Relaxed point defects in BiMoO4 (Pnna)

Each is one defect in a periodic cell, named by the atoms that it adds and removes. Nearby atoms may have rearranged, and its site needn't be the most stable one. Unless it was free, the lattice is the bulk crystal's, which may come from another functional.

One Bi vacancy (Bi15Mo16O64, net moment 12.6 μB), relaxed in r2SCAN:
95
Lattice="-11.1569 0 0 5.5785 0 9.8194 0 11.8585 0" pbc="T T T"
O -6.336 2.33 0.026
O -2.031 9.529 0.026
O -7.891 4.716 0.423
O -0.477 7.142 0.423
O -2.287 4.841 0.512
O -6.081 7.017 0.512
Bi -9.762 5.929 1.043
Bi -4.184 5.929 1.094
Mo -2.134 2.951 1.221
Mo -6.234 8.907 1.221
Mo -7.512 2.939 1.254
Mo -0.856 8.92 1.254
Bi -4.184 0 1.438
O -2.252 1.082 1.966
O -6.116 10.776 1.966
O -7.867 1.349 2.054
O -0.501 10.51 2.054
O -9.163 3.642 2.404
O -6.318 3.611 2.413
O -2.05 8.247 2.413
O 0.795 8.216 2.404
O -3.575 3.451 2.533
O -0.815 3.626 2.548
O -7.553 8.232 2.548
O -4.793 8.408 2.533
O 0.451 1.299 2.9
O -8.819 10.56 2.9
O -5.093 1.136 2.97
O -3.275 10.722 2.97
Bi -6.999 0.095 3.511
Mo 0.772 2.902 3.52
Mo -9.14 8.957 3.52
Bi -1.368 11.763 3.511
Mo -4.861 3.017 3.792
Bi -1.403 5.724 3.794
Bi -6.964 6.135 3.794
Mo -3.507 8.842 3.792
O 0.45 4.742 4.453
O 2.339 7.117 4.453
O -5.079 4.765 4.555
O -3.289 7.093 4.555
O -6.445 2.36 4.803
O -1.923 9.498 4.803
O 1.93 2.395 4.85
O 0.859 9.464 4.85
O -3.622 2.316 5.04
O -0.845 2.383 4.982
O -7.523 9.476 4.982
O -4.746 9.542 5.04
O -7.911 4.77 5.26
O -0.456 7.089 5.26
O -2.301 4.758 5.442
O -6.066 7.101 5.442
Bi 1.395 5.929 5.948
Mo -7.654 3.07 6.131
Bi -4.184 5.929 6.124
Mo -0.713 8.788 6.131
Bi 1.395 0 6.21
Mo -2.071 2.893 6.155
Mo -6.296 8.965 6.155
Bi -4.184 0 6.253
O 3.271 1.186 6.837
O -0.481 10.673 6.837
O -2.343 1.148 7.023
O -6.025 10.71 7.023
O -6.412 3.574 7.294
O 1.981 3.568 7.256
O -1.955 8.284 7.294
O 0.808 8.291 7.256
O -3.664 3.582 7.366
O -4.704 8.276 7.366
O -0.852 3.579 7.485
O 3.641 8.279 7.485
O 0.469 1.131 7.759
O -5.127 1.216 7.78
O -3.241 10.643 7.78
O 2.32 10.728 7.759
Bi 4.15 0.112 8.455
Mo 0.713 2.946 8.523
Mo 2.076 8.912 8.523
Bi -1.36 11.746 8.455
Mo -4.804 2.918 8.684
Bi -1.338 5.875 8.735
Bi 4.127 5.983 8.735
Mo -3.564 8.94 8.684
O -5.083 4.768 9.325
O -3.285 7.09 9.325
O 0.509 4.78 9.367
O 2.28 7.078 9.367
O -3.55 2.408 9.793
O 2.022 2.468 9.782
O 4.818 2.475 9.773
O -2.029 9.384 9.773
O 0.768 9.391 9.782
O -4.817 9.45 9.793
